Relaxed point defects in GaAlSe3 (Cc)

Each is one defect in a periodic cell, named by the atoms that it adds and removes. Nearby atoms may have rearranged, and its site needn't be the most stable one. Unless it was free, the lattice is the bulk crystal's, which may come from another functional.

Ge in place of one Al atom (Al9Ga10GeSe30, charge -1), relaxed in r2SCAN+rVV10:
50
Lattice="-8.7589 0 6.3361 7.9195 5.8582 6.2804 -7.9195 5.8582 -6.2804" pbc="T T T"
Al -5.411 4.858 -3.076
Se -6.718 6.751 -2.377
Se -3.24 8.694 -2.425
Se -3.277 4.816 -2.187
Se -9.998 5.025 -2.231
Ga -0.022 2.928 -0.012
Al -6.483 6.838 0.046
Ga -3.338 8.767 0.021
Ga -6.642 2.881 0.07
Al -13.18 6.81 0.074
Se -7.712 8.801 0.735
Se -4.311 2.978 0.776
Se -7.798 4.927 0.779
Se -1.071 4.925 0.8
Se -1.001 8.857 0.759
Se -0.981 0.976 0.853
Se -14.481 4.9 0.85
Se -4.334 6.846 0.916
Se -11.07 6.836 1.005
Ge 0.228 6.134 2.764
Ga 2.332 2.933 3.118
Ga -11.048 2.92 3.198
Al -7.536 4.861 3.194
Ga -7.71 8.805 3.161
Al -4.232 10.775 3.211
Ga -4.316 2.914 3.266
Ga -1.191 8.891 3.252
Se -8.695 2.838 3.87
Se -2.045 2.961 3.878
Se 4.48 6.747 3.904
Se -8.863 6.777 3.888
Se -2.116 6.774 3.938
Se -5.341 8.723 3.863
Se 1.239 8.774 3.898
Se -5.594 0.905 3.957
Se -5.398 4.854 4.055
Se 1.229 4.606 4.297
Ga -2.165 2.828 6.215
Al -8.629 6.83 6.293
Al -1.892 6.825 6.317
Al 4.767 6.848 6.329
Ga -5.392 8.773 6.311
Se -6.41 2.981 7.025
Se -6.372 6.759 6.979
Se -3.057 8.851 7.034
Se -3.184 4.927 7.109
Se 3.45 4.948 7.073
Se 0.258 6.822 7.209
Al -2.924 4.858 9.502
Se -0.779 4.841 10.397

Ge in place of one Al atom (Al19Ga20GeSe60, charge +1), relaxed in r2SCAN+rVV10:
100
Lattice="4.5838 -11.7164 6.2916 4.5838 11.7164 6.2916 -12.0945 -5.8582 6.3472" pbc="T T T"
Ga -1.042 -2.9 3.158
Al -4.18 -1.002 3.195
Se -2.16 -4.946 3.93
Se -5.348 -3.017 3.877
Se 1.317 -3.01 3.857
Se 1.169 0.91 3.926
Se 1.314 -6.841 4.049
Se 1.289 4.89 4.018
Se -2.028 -0.977 4.06
Ga -2.094 -8.816 6.316
Al -1.891 -4.865 6.344
Ga -5.409 -2.96 6.326
Ga 1.246 -2.957 6.301
Al 1.449 0.993 6.345
Ga 4.591 2.897 6.31
Al -8.554 -4.869 6.366
Al -5.224 1.006 6.352
Ga -2.062 2.921 6.369
Se -6.392 -8.699 7.041
Se 0.276 -8.702 7.002
Se -9.734 -2.836 7.045
Se -3.05 -2.844 7.027
Se 3.619 -2.828 6.987
Se 0.296 3.022 7.028
Se 3.616 8.87 7.004
Se -9.874 -6.771 7.105
Se -3.207 -6.77 7.085
Se 3.452 -6.768 7.069
Se -6.527 -0.907 7.09
Se 0.135 -0.912 7.079
Se 3.477 4.948 7.068
Se 3.588 -10.746 7.217
Se -6.409 -4.865 7.239
Se 0.266 -4.876 7.203
Se -3.053 0.976 7.183
Se 3.603 0.975 7.196
Se 0.285 6.818 7.183
Ga 0.17 -8.753 9.434
Ga 3.585 -2.866 9.42
Ga 6.87 2.951 9.435
Al -6.262 -12.714 9.518
Ga -6.464 -8.751 9.485
Al -9.601 -6.858 9.517
Al -2.944 -6.854 9.499
Ge 3.713 -6.857 9.48
Ga -9.788 -2.947 9.476
Ga -3.129 -2.907 9.469
Al -6.262 -0.987 9.504
Al 0.403 -0.998 9.491
Ga -6.462 2.965 9.49
Ga 0.213 2.964 9.484
Al -2.94 4.863 9.517
Al 3.737 4.866 9.488
Se 5.918 -3.014 10.148
Se -0.906 -10.803 10.226
Se -4.102 -8.877 10.185
Se 2.58 -8.878 10.168
Se -4.253 -4.949 10.245
Se 2.42 -4.946 10.204
Se -7.452 -2.996 10.204
Se -0.766 -3.013 10.175
Se -0.905 0.912 10.234
Se 5.758 0.906 10.213
Se -4.1 2.838 10.18
Se 2.572 2.845 10.164
Se -7.584 -10.81 10.26
Se -7.577 0.911 10.258
Se -4.109 -12.7 10.379
Se -7.453 -6.835 10.389
Se -0.785 -6.842 10.365
Se -4.113 -0.988 10.372
Se 2.555 -1.006 10.375
Se -0.781 4.886 10.364
Ga -7.501 -14.722 12.632
Ga -4.167 -8.817 12.629
Ga -0.836 -2.957 12.622
Ga 5.843 -2.957 12.6
Al 6.023 0.985 12.624
Ga -4.167 2.897 12.629
Al -7.289 -10.688 12.662
Al -3.976 -4.863 12.657
Al 2.702 -4.87 12.669
Al -7.3 0.997 12.673
Al -0.64 0.998 12.651
Se -1.81 -8.699 13.335
Se 1.531 -2.853 13.317
Se -5.144 -2.843 13.339
Se -5.286 -6.774 13.398
Se 1.37 -6.768 13.384
Se -1.95 -0.912 13.397
Se 4.71 -0.921 13.365
Se -5.148 -10.743 13.535
Se -1.825 -4.871 13.529
Se -5.151 0.984 13.541
Se 1.515 0.979 13.51
Al -5.012 -6.847 15.809
Ga 1.461 -2.902 15.769
Se 0.332 -4.943 16.539
Se -2.862 -3.016 16.49
Se -2.866 -6.835 16.681

Ge in place of one Al atom (Al19Ga20GeSe60, atomic moments summing to 0.7 μB), relaxed in r2SCAN+rVV10:
100
Lattice="4.5838 -11.7164 6.2916 4.5838 11.7164 6.2916 -12.0945 -5.8582 6.3472" pbc="T T T"
Ga -1.043 -2.907 3.162
Al -4.193 -1.006 3.204
Se -2.16 -4.953 3.932
Se -5.362 -3.02 3.889
Se 1.317 -3.014 3.864
Se 1.176 0.902 3.921
Se 1.312 -6.85 4.038
Se -2.038 -0.991 4.061
Se 1.372 4.862 4.063
Ga -2.08 -8.823 6.324
Al -1.888 -4.867 6.346
Ga -5.42 -2.97 6.337
Ga 1.252 -2.959 6.311
Al 1.44 0.991 6.338
Al -8.56 -4.869 6.372
Al -5.247 0.974 6.368
Ga -2.127 2.86 6.353
Se 3.461 -6.765 6.914
Se -6.396 -8.697 7.021
Se 0.279 -8.725 7.038
Se 3.606 -2.85 7.02
Se -9.725 -2.848 7.047
Se -3.059 -2.848 7.028
Se 0.247 2.993 7.016
Se 3.608 8.87 7.007
Se -9.885 -6.768 7.114
Se -3.197 -6.774 7.091
Se -6.556 -0.932 7.106
Se 0.123 -0.914 7.075
Se 3.474 4.939 7.059
Se 3.613 -10.711 7.194
Se -6.408 -4.887 7.239
Se 0.265 -4.878 7.209
Se 3.594 0.98 7.198
Se 0.264 6.829 7.195
Se -3.114 0.951 7.275
Al -6.278 -12.705 9.499
Ga 0.201 -8.809 9.489
Ga -6.455 -8.746 9.465
Al -9.603 -6.862 9.525
Al -2.916 -6.857 9.505
Ge 3.713 -6.886 9.484
Ga -9.773 -2.939 9.489
Ga -3.125 -2.898 9.475
Ga 3.53 -2.858 9.475
Al -6.269 -1.005 9.516
Al 0.4 -0.981 9.49
Ga -6.469 2.952 9.483
Ga 0.204 2.96 9.463
Al -2.938 4.863 9.502
Al 3.739 4.858 9.477
Se -7.58 -10.784 10.222
Se -0.945 -10.839 10.248
Se 2.532 -9.06 10.22
Se -4.101 -8.865 10.187
Se -4.236 -4.952 10.238
Se -7.419 -3.033 10.196
Se -0.762 -3.002 10.173
Se 5.891 -3.006 10.156
Se -0.92 0.918 10.231
Se 5.762 0.904 10.219
Se -4.111 2.85 10.192
Se 2.563 2.848 10.166
Se 2.35 -4.842 10.271
Se 2.554 -0.922 10.345
Se -7.585 0.902 10.256
Se -4.142 -12.695 10.402
Se -0.76 -6.865 10.364
Se -7.45 -6.839 10.385
Se -4.12 -0.987 10.384
Se -0.78 4.884 10.353
Ga -7.494 -14.669 12.594
Al -7.31 -10.709 12.632
Ga -4.177 -8.809 12.632
Ga -7.504 -2.967 12.642
Ga -0.832 -2.957 12.62
Ga 5.83 -2.961 12.602
Al -0.643 0.998 12.642
Al 6.039 0.988 12.632
Ga -4.178 2.905 12.635
Al -3.976 -4.868 12.653
Al 2.681 -4.834 12.662
Al -7.315 0.996 12.67
Se -1.818 -8.712 13.33
Se -5.146 -2.851 13.335
Se 1.519 -2.819 13.348
Se -5.299 -6.765 13.401
Se 1.381 -6.769 13.38
Se -1.955 -0.911 13.378
Se 4.713 -0.916 13.37
Se -5.17 -10.727 13.525
Se -1.818 -4.885 13.502
Se -5.162 0.983 13.53
Se 1.508 0.978 13.511
Al -5.023 -6.857 15.814
Ga -5.215 -2.913 15.779
Ga 1.442 -2.886 15.789
Se -2.846 -3.025 16.441
Se 0.333 -4.946 16.544
Se -2.873 -6.848 16.68

Ge in place of one Al atom (Al9Ga10GeSe30, charge +1), relaxed in HSE06:
50
Lattice="-8.7589 0 6.3361 7.9195 5.8582 6.2804 -7.9195 5.8582 -6.2804" pbc="T T T"
Al -5.41 4.873 -3.1
Se -3.291 8.733 -2.429
Se -6.749 6.758 -2.347
Se -9.972 4.821 -2.183
Se -3.257 4.865 -2.245
Ga -6.666 2.915 0.025
Ga -3.335 8.762 0.02
Al -6.463 6.843 0.069
Al -13.136 6.859 0.067
Se -4.304 3.008 0.712
Se -7.63 8.859 0.748
Se -0.971 8.871 0.692
Se -7.781 4.948 0.803
Se -1.124 4.945 0.78
Se -14.438 4.958 0.824
Se -0.998 0.994 0.943
Se -10.973 6.85 0.896
Se -4.315 6.85 0.927
Ga 2.297 2.899 3.128
Ga -4.418 2.96 3.141
Ga -0.999 8.842 3.123
Ga -11.041 2.946 3.185
Al -7.513 4.864 3.215
Ge -0.868 4.866 3.181
Ga -7.711 8.805 3.196
Al -4.187 10.706 3.193
Se -5.479 0.906 3.933
Se -8.689 2.851 3.895
Se -2.014 2.869 3.864
Se -2.151 6.762 3.91
Se 4.518 6.769 3.911
Se -5.357 8.703 3.888
Se 1.33 8.72 3.861
Se 1.27 4.858 4.036
Se -8.839 6.758 3.954
Se -5.372 4.855 4.101
Ga -8.744 2.861 6.328
Al 4.789 6.85 6.322
Ga -5.42 8.767 6.33
Ga -2.059 2.928 6.352
Al -1.874 6.841 6.372
Al -8.539 6.879 6.355
Se -6.399 3.017 7.036
Se -3.058 8.846 7.019
Se -3.202 4.95 7.089
Se 3.477 4.949 7.06
Se -6.407 6.847 7.234
Se 0.28 6.843 7.194
Al -2.928 4.873 9.507
Se -0.79 4.852 10.383

Ge in place of one Al atom (Al9Ga10GeSe30, atomic moments summing to 0.7 μB), relaxed in HSE06:
50
Lattice="-8.7589 0 6.3361 7.9195 5.8582 6.2804 -7.9195 5.8582 -6.2804" pbc="T T T"
Al -5.417 4.854 -3.103
Se -6.713 6.766 -2.365
Se -3.231 8.714 -2.421
Se -3.286 4.849 -2.204
Se -9.948 4.923 -2.222
Ga -6.645 2.906 0.028
Al -6.454 6.855 0.05
Ga -3.31 8.768 0.023
Al -13.149 6.833 0.083
Se -1.094 4.962 0.642
Se -4.297 2.992 0.748
Se -7.653 8.852 0.716
Se -0.965 8.857 0.728
Se -14.46 4.935 0.826
Se -7.756 4.949 0.794
Se -0.968 1.022 0.899
Se -4.315 6.86 0.924
Se -11.035 6.835 1.017
Ga 2.347 2.922 3.133
Ga -4.376 2.903 3.195
Ga -11.03 2.961 3.203
Ge -0.855 4.824 3.195
Al -7.486 4.866 3.204
Ga -7.681 8.822 3.159
Ga -1.04 8.855 3.182
Al -4.178 10.73 3.209
Se -2.048 2.67 3.929
Se -8.665 2.848 3.855
Se -8.785 6.781 3.925
Se 4.545 6.764 3.909
Se -5.334 8.712 3.882
Se 1.315 8.719 3.866
Se -5.527 0.882 3.954
Se -2.195 6.861 3.967
Se -5.345 4.834 4.083
Se 1.382 4.851 4.057
Ga -8.73 2.917 6.295
Al -8.532 6.868 6.336
Al 4.803 6.855 6.322
Ga -5.409 8.767 6.328
Ga -2.107 2.86 6.352
Al -1.886 6.876 6.359
Se -6.382 2.998 7.028
Se -3.061 8.875 7.045
Se -3.178 4.945 7.088
Se 3.496 4.953 7.07
Se 0.275 6.842 7.181
Se -6.397 6.852 7.224
Al -2.903 4.864 9.497
Se -0.765 4.853 10.377

Ge in place of one Al atom (Al9Ga10GeSe30, charge -1), relaxed in HSE06:
50
Lattice="-8.7589 0 6.3361 7.9195 5.8582 6.2804 -7.9195 5.8582 -6.2804" pbc="T T T"
Al -5.408 4.853 -3.082
Se -6.712 6.741 -2.376
Se -3.238 8.69 -2.419
Se -3.285 4.825 -2.181
Se -10.001 5.027 -2.231
Ga -0.03 2.924 -0.012
Al -6.476 6.85 0.043
Ga -3.343 8.764 0.024
Ga -6.647 2.884 0.072
Al -13.174 6.822 0.076
Se -7.732 8.793 0.727
Se -4.32 2.979 0.79
Se -14.464 4.908 0.843
Se -7.778 4.939 0.777
Se -1.041 4.933 0.807
Se -1.01 8.839 0.768
Se -0.989 0.975 0.856
Se -4.334 6.844 0.918
Se -11.075 6.844 1.016
Ge 0.23 6.135 2.768
Ga 2.334 2.921 3.123
Ga -7.721 8.803 3.15
Ga -11.054 2.93 3.212
Al -7.538 4.855 3.191
Al -4.228 10.773 3.208
Ga -4.311 2.914 3.277
Ga -1.204 8.885 3.255
Se -8.698 2.839 3.872
Se -2.037 2.965 3.867
Se 4.508 6.738 3.9
Se -8.857 6.774 3.879
Se -2.102 6.759 3.93
Se -5.358 8.735 3.865
Se 1.221 8.789 3.902
Se -5.582 0.901 3.961
Se -5.41 4.843 4.059
Se 1.213 4.591 4.288
Ga -2.18 2.826 6.201
Al -8.62 6.837 6.283
Al -1.889 6.834 6.305
Al 4.769 6.865 6.322
Ga -5.393 8.771 6.311
Se -6.423 2.981 7.032
Se -6.377 6.761 6.989
Se -3.165 4.933 7.103
Se 3.473 4.96 7.071
Se -3.064 8.84 7.053
Se 0.249 6.827 7.207
Al -2.919 4.843 9.494
Se -0.785 4.835 10.395

Ru in place of one Ga atom (Al10Ga9RuSe30, charge -1, atomic moments summing to 1.6 μB), loosely relaxed in r2SCAN+rVV10:
50
Lattice="-8.7589 0 6.3361 7.9195 5.8582 6.2804 -7.9195 5.8582 -6.2804" pbc="T T T"
Al -5.438 4.862 -3.109
Se -6.719 6.775 -2.359
Se -3.229 8.72 -2.42
Se -9.966 4.828 -2.185
Se -3.3 4.875 -2.236
Ga -6.664 2.903 0.021
Ru -0.082 2.884 0.016
Al -6.458 6.863 0.039
Ga -3.326 8.782 0.014
Al -13.117 6.854 0.094
Se -4.313 2.993 0.73
Se -1.23 4.929 0.721
Se -7.636 8.878 0.729
Se -0.966 8.873 0.711
Se -14.456 4.939 0.814
Se -7.768 4.959 0.771
Se -10.945 6.821 0.922
Se -4.315 6.869 0.926
Se -1.017 0.963 1.103
Ga 2.345 2.943 3.066
Al -0.846 4.851 3.111
Ga -10.987 2.995 3.193
Ga -4.373 2.952 3.176
Al -7.5 4.871 3.191
Ga -7.706 8.817 3.18
Ga -1.038 8.798 3.16
Al -4.184 10.718 3.193
Se -5.48 0.905 3.946
Se -8.676 2.917 3.901
Se -2.024 2.854 3.881
Se -8.822 6.778 3.933
Se -2.151 6.76 3.932
Se -5.358 8.704 3.885
Se 1.319 8.697 3.855
Se 1.302 4.835 3.995
Se 4.563 6.797 3.953
Se -5.345 4.882 4.059
Ga -2.079 2.907 6.321
Al -1.897 6.841 6.344
Ga -5.445 8.741 6.334
Al -8.61 6.801 6.363
Al 4.816 6.839 6.375
Se -6.413 2.942 7.007
Se -3.092 8.839 7.015
Se -3.212 4.941 7.106
Se 3.427 4.934 7.062
Se -6.446 6.823 7.223
Se 0.247 6.869 7.236
Al -2.926 4.885 9.524
Se -0.762 4.886 10.359

Ru in place of one Ga atom (Al10Ga9RuSe30, charge +1), loosely relaxed in r2SCAN+rVV10:
50
Lattice="-8.7589 0 6.3361 7.9195 5.8582 6.2804 -7.9195 5.8582 -6.2804" pbc="T T T"
Al -5.399 4.868 -3.085
Se -3.265 8.701 -2.453
Se -6.725 6.77 -2.354
Se -9.922 4.942 -2.282
Se -3.249 4.86 -2.213
Ga -6.669 2.918 0.035
Ru -0.023 3.007 -0.01
Al -13.151 6.829 0.027
Ga -3.323 8.765 -0.007
Al -6.441 6.855 0.058
Se -4.299 3.015 0.73
Se -7.629 8.874 0.723
Se -0.968 8.903 0.714
Se -0.931 1.048 0.804
Se -14.452 4.945 0.833
Se -7.778 4.967 0.803
Se -1.122 4.981 0.795
Se -4.278 6.843 0.926
Se -11.031 6.892 0.961
Ga -11.035 2.958 3.177
Ga -4.352 2.95 3.18
Ga 2.292 2.969 3.154
Al -7.446 4.896 3.207
Al -0.85 4.9 3.243
Ga -7.69 8.82 3.17
Ga -1.014 8.843 3.177
Al -4.175 10.73 3.183
Se -5.501 0.91 3.907
Se -8.642 2.846 3.933
Se -1.991 2.85 3.856
Se -8.819 6.769 3.93
Se 4.511 6.764 3.874
Se -5.337 8.717 3.878
Se 1.334 8.705 3.874
Se 1.323 4.903 4.04
Se -2.162 6.815 3.953
Se -5.307 4.877 4.088
Ga -2.068 2.907 6.305
Al 4.705 6.847 6.278
Al -8.534 6.908 6.333
Ga -5.412 8.763 6.327
Al -1.902 6.867 6.367
Se -6.487 2.976 7.002
Se 3.446 4.941 7.044
Se -3.059 8.895 7.016
Se -3.214 4.942 7.067
Se -6.403 6.846 7.232
Se 0.229 6.914 7.316
Al -2.929 4.852 9.479
Se -0.784 4.867 10.365

Ru in place of one Ga atom (Al10Ga9RuSe30, charge +3, atomic moments summing to 1.4 μB), loosely relaxed in r2SCAN+rVV10:
50
Lattice="-8.7589 0 6.3361 7.9195 5.8582 6.2804 -7.9195 5.8582 -6.2804" pbc="T T T"
Al -5.435 4.873 -3.071
Se -3.257 8.669 -2.468
Se -6.765 6.787 -2.374
Se -9.922 4.942 -2.282
Se -3.259 4.905 -2.205
Ga -6.658 2.899 0.045
Al -13.165 6.778 0.021
Al -6.493 6.851 0.046
Ga -3.313 8.728 -0.008
Se -4.29 2.992 0.748
Se -7.629 8.891 0.733
Se -0.967 8.864 0.724
Se -0.917 0.973 0.776
Se -14.475 4.915 0.841
Se -7.812 4.945 0.793
Se -1.092 4.896 0.808
Se -4.283 6.755 0.844
Se -11.046 6.859 0.993
Ga -4.34 2.926 3.199
Ga -11.085 2.956 3.197
Ga 2.297 2.967 3.178
Al -7.449 4.923 3.187
Ga -7.689 8.827 3.19
Ga -1.013 8.829 3.196
Al -4.184 10.709 3.189
Al -0.882 4.863 3.285
Se -5.512 0.899 3.911
Se -1.987 2.802 3.885
Se -8.666 2.861 3.938
Se -8.83 6.771 3.941
Se 4.492 6.76 3.883
Se -5.338 8.689 3.873
Se 1.337 8.687 3.88
Se -5.287 4.906 4.041
Se 1.335 4.946 4.002
Se -2.163 6.801 3.967
Ru -8.774 2.933 6.319
Ga -2.065 2.892 6.334
Al 4.679 6.812 6.283
Al -8.544 6.869 6.338
Ga -5.404 8.744 6.326
Al -1.923 6.858 6.383
Se -6.503 2.969 6.996
Se 3.437 4.896 7.044
Se -3.065 8.91 7.038
Se -3.23 4.921 7.076
Se -6.382 6.787 7.21
Se 0.201 6.932 7.392
Al -2.948 4.846 9.487
Se -0.793 4.881 10.379

Ru in place of one Ga atom (Al10Ga9RuSe30, charge -3), loosely relaxed in r2SCAN+rVV10:
50
Lattice="-8.7589 0 6.3361 7.9195 5.8582 6.2804 -7.9195 5.8582 -6.2804" pbc="T T T"
Al -5.381 4.824 -3.142
Se -3.245 8.752 -2.463
Se -3.231 5.003 -2.354
Se -6.664 6.75 -2.384
Se -9.99 4.777 -2.141
Ru -0.473 2.615 -0.105
Al -2.779 1.187 -0.006
Ga -6.673 2.891 0.023
Al -6.434 6.864 0.006
Ga -3.369 8.861 -0.012
Al -13.239 6.892 0.07
Se -1.122 4.897 0.632
Se -4.343 2.997 0.731
Se -7.75 4.981 0.746
Se -7.674 8.856 0.689
Se -0.978 8.877 0.675
Se -14.419 4.882 0.779
Se -11.037 6.847 0.858
Se -4.308 6.919 0.904
Se -0.931 0.686 1.254
Ga 2.327 2.936 2.981
Al -0.818 4.829 3.011
Ga -1.038 8.806 3.121
Ga -7.727 8.852 3.148
Al -4.16 10.726 3.119
Ga -4.395 2.978 3.159
Al -7.487 4.888 3.186
Se -8.52 2.885 3.774
Se -2.03 2.858 3.822
Se -2.107 6.732 3.848
Se 1.327 8.705 3.84
Se -5.393 8.764 3.846
Se -5.469 0.905 3.909
Se -8.816 6.798 3.904
Se 4.463 6.756 3.917
Se 1.285 4.786 3.993
Se -5.3 4.955 4.006
Ga -10.851 3 4.467
Ga -2.118 2.915 6.271
Al -8.597 6.812 6.336
Al -1.972 6.929 6.285
Ga -5.297 8.711 6.318
Se -6.692 2.882 6.948
Se -3.205 4.947 7.042
Se 3.515 5.043 7.022
Se 0.229 6.797 7.063
Se -6.435 6.826 7.157
Se -3.104 8.768 7.154
Al -2.969 4.943 9.473
Se -0.799 4.917 10.321

Ru in place of one Ga atom (Al10Ga9RuSe30, charge -2, atomic moments summing to 0.8 μB), loosely relaxed in r2SCAN+rVV10:
50
Lattice="-8.7589 0 6.3361 7.9195 5.8582 6.2804 -7.9195 5.8582 -6.2804" pbc="T T T"
Al -5.377 4.848 -3.137
Se -3.237 8.756 -2.468
Se -3.214 5.016 -2.384
Se -6.701 6.768 -2.421
Se -9.927 4.865 -2.264
Ru -0.228 2.879 -0.178
Ga -6.694 2.899 0
Al -6.464 6.846 -0.023
Ga -3.348 8.741 -0.028
Al -13.188 6.859 0.065
Se -4.339 2.936 0.71
Se -7.773 4.965 0.735
Se -1.204 4.954 0.708
Se -7.669 8.838 0.706
Se -0.984 8.865 0.664
Se -14.452 4.902 0.787
Se -11.002 6.832 0.872
Se -4.344 6.85 0.906
Se -1.058 0.964 0.974
Ga 2.333 2.954 3.006
Al -0.819 4.877 3.098
Ga -1.013 8.81 3.121
Ga -4.358 2.953 3.165
Al -7.436 4.872 3.164
Ga -7.705 8.819 3.163
Al -4.175 10.693 3.193
Se -8.506 2.863 3.67
Se -2.002 2.87 3.843
Se 1.346 8.712 3.83
Se -5.473 0.899 3.904
Se -8.796 6.759 3.902
Se -2.134 6.781 3.87
Se 4.502 6.805 3.949
Se -5.37 8.718 3.882
Se 1.315 4.824 4.002
Se -5.256 4.938 3.982
Ga -10.831 3.046 4.581
Ga -2.114 2.916 6.296
Al 4.717 6.728 6.344
Al -8.58 6.812 6.331
Al -1.978 6.931 6.312
Ga -5.326 8.711 6.349
Se -6.521 2.937 6.951
Se -3.22 4.949 7.064
Se 3.369 4.854 7.077
Se 0.236 6.802 7.067
Se -3.112 8.797 7.124
Se -6.444 6.815 7.202
Al -2.947 4.945 9.49
Se -0.775 4.89 10.325

Ru in place of one Ga atom (Al10Ga9RuSe30, atomic moments summing to 0.8 μB), loosely relaxed in r2SCAN+rVV10:
50
Lattice="-8.7589 0 6.3361 7.9195 5.8582 6.2804 -7.9195 5.8582 -6.2804" pbc="T T T"
Al -5.431 4.854 -3.099
Se -3.26 8.709 -2.439
Se -6.734 6.753 -2.338
Se -9.954 4.871 -2.212
Se -3.289 4.877 -2.229
Ga -6.65 2.888 0.026
Ru -0.134 2.883 0.026
Ga -3.328 8.757 0.005
Al -13.189 6.836 0.056
Al -6.448 6.841 0.059
Se -4.282 2.978 0.733
Se -1.13 4.98 0.737
Se -7.637 8.861 0.721
Se -0.971 8.898 0.706
Se -14.46 4.912 0.82
Se -7.763 4.943 0.787
Se -4.292 6.836 0.926
Se -11.041 6.881 0.94
Se -0.924 0.914 1.025
Ga 2.296 2.935 3.127
Ga -4.366 2.949 3.178
Ga -11.007 2.994 3.188
Al -7.483 4.887 3.198
Al -0.84 4.885 3.162
Ga -7.697 8.823 3.17
Ga -1.034 8.814 3.164
Al -4.186 10.716 3.199
Se -5.504 0.904 3.92
Se -8.676 2.918 3.919
Se -2.008 2.861 3.862
Se -8.823 6.786 3.921
Se -2.165 6.782 3.936
Se 4.567 6.785 3.944
Se -5.348 8.7 3.876
Se 1.321 8.689 3.86
Se 1.31 4.859 4.029
Se -5.34 4.862 4.093
Ga -2.08 2.907 6.308
Al -8.557 6.879 6.331
Ga -5.408 8.743 6.327
Al 4.803 6.803 6.36
Al -1.89 6.852 6.351
Se -6.574 2.918 7.019
Se -3.06 8.869 7.019
Se -3.213 4.944 7.085
Se 3.442 4.925 7.061
Se -6.411 6.826 7.212
Se 0.251 6.864 7.254
Al -2.929 4.866 9.501
Se -0.772 4.88 10.355

Ru in place of one Ga atom (Al10Ga9RuSe30, charge +2, atomic moments summing to 0.7 μB), loosely relaxed in r2SCAN+rVV10:
50
Lattice="-8.7589 0 6.3361 7.9195 5.8582 6.2804 -7.9195 5.8582 -6.2804" pbc="T T T"
Al -5.407 4.87 -3.076
Se -3.259 8.678 -2.456
Se -6.738 6.776 -2.36
Se -9.912 4.951 -2.302
Se -3.243 4.88 -2.213
Ga -6.663 2.91 0.044
Ru -0.016 2.97 -0.001
Al -13.155 6.805 0.027
Ga -3.32 8.747 -0.004
Al -6.465 6.852 0.058
Se -4.294 3.017 0.741
Se -7.624 8.892 0.718
Se -0.964 8.88 0.708
Se -0.931 0.995 0.758
Se -14.46 4.932 0.839
Se -1.103 4.94 0.799
Se -7.789 4.953 0.808
Se -4.286 6.812 0.897
Se -11.028 6.868 0.958
Ga -4.347 2.937 3.188
Ga -11.053 2.961 3.179
Ga 2.302 2.962 3.17
Al -7.453 4.9 3.208
Ga -7.687 8.823 3.171
Ga -1.01 8.837 3.178
Al -4.18 10.717 3.191
Al -0.878 4.886 3.261
Se -5.505 0.905 3.912
Se -8.647 2.831 3.949
Se -1.988 2.827 3.864
Se -8.823 6.772 3.927
Se 4.508 6.77 3.88
Se -5.338 8.699 3.877
Se 1.335 8.698 3.882
Se 1.319 4.909 4.031
Se -2.171 6.814 3.955
Se -5.309 4.87 4.096
Ga -2.064 2.898 6.315
Al 4.674 6.834 6.286
Al -8.533 6.89 6.323
Ga -5.409 8.756 6.326
Al -1.904 6.862 6.371
Se -6.494 2.983 6.996
Se -3.06 8.898 7.021
Se -3.214 4.933 7.071
Se 3.433 4.92 7.051
Se -6.396 6.823 7.229
Se 0.221 6.918 7.351
Al -2.947 4.845 9.484
Se -0.79 4.877 10.358

Ru in place of one Ga atom (Al10Ga9RuSe30, charge +2, atomic moments summing to 0.7 μB), loosely relaxed in HSE06:
50
Lattice="-8.7589 0 6.3361 7.9195 5.8582 6.2804 -7.9195 5.8582 -6.2804" pbc="T T T"
Al -5.414 4.873 -3.08
Se -6.742 6.776 -2.363
Se -3.274 8.696 -2.447
Se -9.923 4.923 -2.258
Se -3.253 4.889 -2.219
Ga -6.669 2.896 0.04
Ru -0.027 2.994 -0.012
Al -13.162 6.817 0.034
Ga -3.329 8.749 0.001
Al -6.484 6.84 0.054
Se -4.299 3.008 0.746
Se -7.628 8.863 0.722
Se -0.976 8.867 0.716
Se -0.905 1.045 0.777
Se -14.456 4.929 0.838
Se -7.791 4.938 0.806
Se -1.105 4.946 0.805
Se -4.298 6.79 0.878
Se -11.045 6.875 0.968
Ga -4.355 2.935 3.195
Ga -11.041 2.955 3.206
Ga 2.295 2.956 3.158
Al -7.478 4.893 3.205
Ga -7.689 8.826 3.176
Ga -1.021 8.834 3.183
Al -4.172 10.724 3.205
Al -0.877 4.893 3.257
Se -5.506 0.908 3.912
Se -2.003 2.856 3.884
Se -8.821 6.772 3.929
Se 4.525 6.765 3.898
Se -5.339 8.713 3.88
Se 1.33 8.717 3.872
Se -8.642 2.845 3.95
Se -5.304 4.922 4.038
Se 1.338 4.936 3.987
Se -2.167 6.809 3.957
Ga -2.074 2.896 6.336
Al 4.712 6.843 6.298
Al -8.552 6.886 6.326
Ga -5.399 8.765 6.336
Al -1.894 6.856 6.374
Se -6.509 2.966 6.994
Se -3.056 8.874 7.045
Se -3.204 4.936 7.081
Se 3.472 4.926 7.064
Se -6.385 6.787 7.171
Se 0.251 6.861 7.267
Al -2.934 4.846 9.49
Se -0.785 4.872 10.362
